Relaxed crystal structures

Lu2PtSi3 (P6/mmm), relaxed in r2SCAN:
{"group": "P6/mmm", "cell": {"a": 8.03, "c": 3.97}, "sites": [["Lu", "1a", 0, 0, 0], ["Lu", "3f", 0.5, 0, 0], ["Pt", "2d", "1/3", "2/3", 0.5], ["Si", "6m", 0.1655, 0.331, 0.5]]}

MnAlSi (C2/c), relaxed in r2SCAN:
{"group": "C2/c", "cell": {"a": 4.437, "b": 7.626, "c": 4.716, "beta": 116.8}, "sites": [["Mn", "4e", 0, 0.126, 0.25], ["Al", "4e", 0, 0.4538, 0.25], ["Si", "4e", 0, 0.7953, 0.25]]}

MnAlSi (Fdd2), relaxed in r2SCAN:
{"group": "Fdd2", "cell": {"a": 4.443, "b": 8.409, "c": 7.647}, "sites": [["Mn", "8a", 0, 0, 0], ["Al", "8a", 0, 0, 0.3332], ["Si", "8a", 0, 0, 0.6744]]}

VReSi4 (P6422), relaxed in r2SCAN:
{"group": "P6_422", "cell": {"a": 4.495, "c": 12.973}, "sites": [["V", "3c", 0.5, 0, 0], ["Re", "3d", 0.5, 0, 0.5], ["Si", "6i", 0.1629, 0.3258, 0], ["Si", "6j", 0.1658, 0.3316, 0.5]]}

TaReSi4 (P6422), relaxed in r2SCAN:
{"group": "P6_422", "cell": {"a": 4.606, "c": 13.254}, "sites": [["Ta", "3c", 0.5, 0, 0], ["Re", "3d", 0.5, 0, 0.5], ["Si", "6i", 0.1662, 0.3324, 0], ["Si", "6j", 0.1607, 0.3214, 0.5]]}

VMnSi4 (P6422), relaxed in r2SCAN:
{"group": "P6_422", "cell": {"a": 4.395, "c": 12.671}, "sites": [["V", "3c", 0.5, 0, 0], ["Mn", "3d", 0.5, 0, 0.5], ["Si", "6i", 0.168, 0.336, 0], ["Si", "6j", 0.1642, 0.3284, 0.5]]}

VTcSi4 (P6422), relaxed in r2SCAN:
{"group": "P6_422", "cell": {"a": 4.491, "c": 12.932}, "sites": [["V", "3c", 0.5, 0, 0], ["Tc", "3d", 0.5, 0, 0.5], ["Si", "6i", 0.1643, 0.3286, 0], ["Si", "6j", 0.1654, 0.3308, 0.5]]}

VReSi4 (C2/m), relaxed in r2SCAN:
{"group": "C2/m", "cell": {"a": 8.268, "b": 3.142, "c": 6.312, "beta": 112.36}, "sites": [["V", "2a", 0, 0, 0], ["Re", "2c", 0, 0, 0.5], ["Si", "4i", 0.334, 0, 0.159], ["Si", "4i", 0.3373, 0, 0.6783]]}

VReSi4 (Cmmm), relaxed in r2SCAN:
{"group": "Cmmm", "cell": {"a": 4.459, "b": 7.663, "c": 4.449}, "sites": [["V", "2a", 0, 0, 0], ["Re", "2c", 0.5, 0, 0.5], ["Si", "4i", 0, 0.3319, 0], ["Si", "4j", 0, 0.1617, 0.5]]}

VReSi4 (P21/m), relaxed in r2SCAN:
{"group": "P2_1/m", "cell": {"a": 5.977, "b": 3.284, "c": 8.168, "beta": 90.07}, "sites": [["V", "2e", 0.2479, 0.25, 0.3267], ["Re", "2e", 0.7464, 0.25, 0.172], ["Si", "2e", 0.4413, 0.25, 0.6181], ["Si", "2e", 0.9289, 0.25, 0.8689], ["Si", "2e", 0.361, 0.25, 0.0442], ["Si", "2e", 0.8659, 0.25, 0.4655]]}

VTcSi4 (Cmmm), relaxed in r2SCAN:
{"group": "Cmmm", "cell": {"a": 4.446, "b": 7.665, "c": 4.435}, "sites": [["V", "2a", 0, 0, 0], ["Tc", "2c", 0.5, 0, 0.5], ["Si", "4i", 0, 0.3324, 0], ["Si", "4j", 0, 0.1616, 0.5]]}

VTcSi4 (P21/m), relaxed in r2SCAN:
{"group": "P2_1/m", "cell": {"a": 5.969, "b": 3.277, "c": 8.173, "beta": 90.18}, "sites": [["V", "2e", 0.2474, 0.25, 0.3269], ["Tc", "2e", 0.7458, 0.25, 0.1717], ["Si", "2e", 0.442, 0.25, 0.6179], ["Si", "2e", 0.9301, 0.25, 0.8691], ["Si", "2e", 0.3595, 0.25, 0.0434], ["Si", "2e", 0.8657, 0.25, 0.4641]]}
